Relaxed structures: I4/mmm In(101) on P6/mmm SrPd5(10-10)

10 cells of In(101) on 4 of SrPd5(10-10), with [15-1] along [0001]; the film is strained by +2.4% and −3.1% in the plane and +0.9% along its normal. The learned potential PET-MAD placed the film on the substrate, for up to three pairs of terminations. DFT then relaxed up to 6 Å on each side of the interface, with the rest of the substrate held and the rest of the film rigid, and the same atoms of each slab alone.

The interface (In50Pd60Sr12), relaxed in r2SCAN+rVV10:
122
Lattice="-8.7808 0 0 -4.3904 -10.7747 0 0 0 38.4" pbc="T T F"
Pd -6.586 -5.389 6.733
Pd -2.196 -5.389 6.733
Pd -6.586 -0.001 6.733
Pd -2.196 -0.001 6.733
Sr -8.779 -8.08 6.878
Sr -4.389 -8.08 6.878
Sr -8.779 -2.693 6.878
Sr -4.389 -2.693 6.878
Pd -8.78 -5.388 8.285
Pd -4.39 -5.388 8.285
Pd -4.39 -0.001 8.285
Pd 0.001 -0.001 8.285
Pd -10.975 -9.428 9.06
Pd -6.585 -9.428 9.06
Pd -10.974 -6.737 9.058
Pd -6.583 -6.737 9.058
Pd -6.585 -4.041 9.06
Pd -2.195 -4.041 9.06
Pd -6.583 -1.35 9.058
Pd -2.193 -1.35 9.058
Pd -8.78 -8.081 9.874
Pd -4.39 -8.081 9.874
Pd -8.78 -2.693 9.874
Pd -4.39 -2.693 9.874
Sr -13.169 -10.773 11.397
Sr -8.778 -10.773 11.397
Pd -10.977 -8.083 11.391
Pd -6.587 -8.083 11.391
Sr -8.778 -5.386 11.397
Sr -4.388 -5.386 11.397
Pd -6.587 -2.696 11.391
Pd -2.196 -2.696 11.391
Pd -8.781 -8.081 12.933
Pd -4.39 -8.081 12.933
Pd -8.781 -2.694 12.933
Pd -4.39 -2.694 12.933
Pd -10.976 -9.428 13.711
Pd -6.586 -9.428 13.711
Pd -10.976 -6.734 13.711
Pd -6.586 -6.734 13.711
Pd -6.586 -4.04 13.711
Pd -2.195 -4.04 13.711
Pd -6.586 -1.347 13.711
Pd -2.195 -1.347 13.711
Pd -4.395 -10.759 14.402
Pd -4.395 -5.406 14.419
Pd -8.778 -5.383 14.536
Pd -4.383 -0.029 14.487
Pd -11.051 -10.762 16.011
Pd -2.288 -5.286 16.044
Sr -8.785 -2.644 15.99
Pd -6.499 -10.77 16.052
Sr -8.706 -8.077 16.052
Sr -4.395 -8.103 16.066
Pd -6.495 -5.434 16.083
Sr -4.402 -2.807 16.123
Pd -4.381 -0.033 17.274
Pd -8.78 -5.31 17.392
Pd -8.775 -0.04 17.628
Pd -4.393 -5.54 17.785
Pd -10.832 -6.913 18.105
Pd -10.888 -9.51 18.422
Pd -6.566 -4.024 18.436
Pd -6.462 -1.376 18.36
Pd -6.69 -9.47 18.503
Pd -2.353 -1.42 18.456
Pd -6.739 -6.765 18.55
Pd -2.206 -4.225 18.619
Pd -8.8 -2.581 19.13
Pd -4.296 -8.029 19.362
Pd -4.432 -2.735 19.79
In -8.738 -10.746 19.881
Pd -9.008 -7.988 19.956
In -8.5 -5.196 20.024
In -0.544 -0.053 20.18
In -5.212 -5.313 20.395
In -11.265 -6.28 20.602
In -6.488 -8.213 20.903
In -1.989 -2.908 20.901
In -6.871 -2.346 20.887
In -11.223 -9.331 21.051
In -4.277 -1.685 22.461
In -8.877 -7.326 22.653
In -8.046 -4.542 23.111
In -5.735 -10.504 23.164
In -2.513 -5.653 23.497
In -5.144 -4.26 23.545
In -7.25 -1.133 23.589
In -5.869 -7.286 23.669
In -11.855 -8.719 23.809
In -1.505 -2.685 23.772
In -8.693 -9.936 23.877
In -10.536 -10.182 26.334
In -4.828 -9.104 26.334
In -7.901 -8.027 26.334
In -10.975 -6.95 26.334
In -5.267 -5.872 26.334
In -8.34 -4.795 26.334
In -2.633 -3.717 26.334
In -5.706 -2.64 26.334
In -8.78 -1.562 26.334
In -3.072 -0.485 26.334
In -12.446 -10.574 28.98
In -6.739 -9.497 28.98
In -9.812 -8.419 28.98
In -4.104 -7.342 28.98
In -7.178 -6.264 28.98
In -10.251 -5.187 28.98
In -4.543 -4.11 28.98
In -7.617 -3.032 28.98
In -1.909 -1.955 28.98
In -4.982 -0.877 28.98
In -8.621 -9.895 31.686
In -11.695 -8.818 31.686
In -5.987 -7.74 31.686
In -9.06 -6.663 31.686
In -3.353 -5.585 31.686
In -6.426 -4.508 31.686
In -9.499 -3.431 31.686
In -3.792 -2.353 31.686
In -6.865 -1.276 31.686
In -1.158 -0.198 31.686

The strained slab of I4/mmm In(101) alone (In50), relaxed in r2SCAN+rVV10:
50
Lattice="-8.7808 0 0 -4.3904 -10.7747 0 0 0 24" pbc="T T F"
In -12.485 -10.553 6.618
In -6.777 -9.475 6.618
In -9.851 -8.398 6.618
In -4.143 -7.32 6.618
In -7.216 -6.243 6.618
In -10.29 -5.165 6.618
In -4.582 -4.088 6.618
In -7.655 -3.01 6.618
In -1.948 -1.933 6.618
In -5.021 -0.855 6.618
In -8.562 -9.857 9.331
In -11.636 -8.779 9.331
In -5.928 -7.702 9.331
In -9.001 -6.624 9.331
In -3.294 -5.547 9.331
In -6.367 -4.469 9.331
In -9.44 -3.392 9.331
In -3.733 -2.314 9.331
In -6.806 -1.237 9.331
In -1.099 -0.159 9.331
In -10.544 -10.214 11.993
In -4.837 -9.137 11.993
In -7.91 -8.059 11.993
In -10.984 -6.982 11.993
In -5.276 -5.904 11.993
In -8.349 -4.827 11.993
In -2.642 -3.749 11.993
In -5.715 -2.672 11.993
In -8.788 -1.594 11.993
In -3.081 -0.517 11.993
In -12.455 -10.607 14.639
In -6.747 -9.529 14.639
In -9.821 -8.452 14.639
In -4.113 -7.374 14.639
In -7.186 -6.297 14.639
In -10.26 -5.219 14.639
In -4.552 -4.142 14.639
In -7.625 -3.064 14.639
In -1.918 -1.987 14.639
In -4.991 -0.909 14.639
In -8.63 -9.928 17.345
In -11.704 -8.85 17.345
In -5.996 -7.773 17.345
In -9.069 -6.695 17.345
In -3.362 -5.618 17.345
In -6.435 -4.54 17.345
In -9.508 -3.463 17.345
In -3.801 -2.385 17.345
In -6.874 -1.308 17.345
In -1.167 -0.23 17.345

The interface (In50Pd60Sr12), relaxed in r2SCAN+rVV10:
122
Lattice="-8.7808 0 0 -4.3904 -10.7747 0 0 0 38.4" pbc="T T F"
Pd -8.78 -5.391 6.541
Pd -4.39 -5.391 6.541
Pd -8.78 -0.003 6.541
Pd -4.39 -0.003 6.541
Pd -10.974 -9.447 7.138
Pd -6.584 -9.447 7.138
Pd -10.973 -6.721 7.134
Pd -6.583 -6.721 7.134
Pd -6.584 -4.06 7.138
Pd -2.193 -4.06 7.138
Pd -6.583 -1.334 7.134
Pd -2.192 -1.334 7.134
Pd -8.779 -8.083 7.77
Pd -4.388 -8.083 7.77
Pd -8.779 -2.696 7.77
Pd -4.388 -2.696 7.77
Pd -10.976 -8.082 9.449
Pd -6.585 -8.082 9.449
Pd -6.585 -2.695 9.449
Pd -2.195 -2.695 9.449
Sr -8.786 -5.387 9.46
Sr -4.396 -5.387 9.46
Sr -4.396 0 9.46
Sr -0.006 0 9.46
Pd -8.78 -8.082 11
Pd -4.39 -8.082 11
Pd -8.78 -2.695 11
Pd -4.39 -2.695 11
Pd -10.976 -9.428 11.767
Pd -6.586 -9.428 11.767
Pd -10.976 -6.734 11.767
Pd -6.586 -6.734 11.767
Pd -6.586 -4.04 11.767
Pd -2.195 -4.04 11.767
Pd -6.586 -1.347 11.767
Pd -2.195 -1.347 11.767
Pd -8.781 -5.387 12.545
Pd -4.39 -5.387 12.545
Pd -4.39 0 12.545
Pd 0 0 12.545
Pd -10.969 -10.754 14.121
Pd -6.59 -10.763 14.115
Sr -8.778 -8.095 14.078
Sr -4.384 -8.088 14.144
Pd -6.551 -5.401 14.08
Pd -2.228 -5.418 14.076
Sr -8.778 -2.678 14.076
Sr -4.387 -2.67 14.087
Pd -8.778 -5.404 15.44
Pd -8.782 -10.701 15.623
Pd -4.39 -5.383 15.6
Pd -8.777 -0.021 15.584
Pd -6.603 -4.005 16.396
Pd -2.177 -4.01 16.364
Pd -11.026 -9.393 16.541
Pd -6.518 -9.409 16.497
Pd -10.969 -6.715 16.474
Pd -6.577 -6.738 16.46
Pd -6.579 -1.314 16.501
Pd -2.213 -1.318 16.498
Pd -8.775 -8.128 17.205
Pd -4.397 -2.663 17.155
Pd -8.792 -2.612 17.2
Pd -4.368 -7.97 17.444
Sr -8.718 -5.352 18.272
Sr -13.132 -10.748 18.578
Sr -4.456 -5.174 18.558
Sr -4.45 -0.018 18.572
Pd -6.66 -8.126 18.939
Pd -2.202 -2.925 18.851
Pd -6.643 -2.832 18.91
Pd -10.841 -7.852 19.037
In -4.426 -7.884 20.399
In -8.904 -2.721 20.481
In -8.542 -7.464 20.758
In -10.757 -5.294 20.847
In -6.856 -4.849 21.047
In -6.773 -9.866 21.099
In -3.141 -2.057 21.14
In -10.706 -9.405 21.289
In -6.065 -1.663 21.253
In -8.685 -0.218 22.37
In -4.428 -5.753 22.594
In -9.922 -7.352 23.706
In -1.833 -4.344 23.793
In -7.919 -2.82 23.754
In -7.129 -8.865 23.871
In -4.048 -8.419 23.919
In -7.252 -5.809 23.912
In -4.762 -3.016 23.858
In -9.801 -10.64 23.951
In -2.21 -1.196 23.954
In -11.241 -10.625 26.612
In -5.533 -9.548 26.612
In -8.606 -8.47 26.612
In -11.68 -7.393 26.612
In -5.972 -6.315 26.612
In -9.045 -5.238 26.612
In -3.338 -4.16 26.612
In -6.411 -3.083 26.612
In -9.484 -2.005 26.612
In -3.777 -0.928 26.612
In -7.444 -9.94 29.258
In -10.517 -8.863 29.258
In -4.809 -7.785 29.258
In -7.883 -6.708 29.258
In -10.956 -5.63 29.258
In -5.248 -4.553 29.258
In -8.322 -3.475 29.258
In -2.614 -2.398 29.258
In -5.687 -1.32 29.258
In -8.761 -0.243 29.258
In -9.326 -10.339 31.964
In -12.4 -9.261 31.964
In -6.692 -8.184 31.964
In -9.765 -7.106 31.964
In -4.058 -6.029 31.964
In -7.131 -4.951 31.964
In -10.204 -3.874 31.964
In -4.497 -2.796 31.964
In -7.57 -1.719 31.964
In -1.863 -0.641 31.964
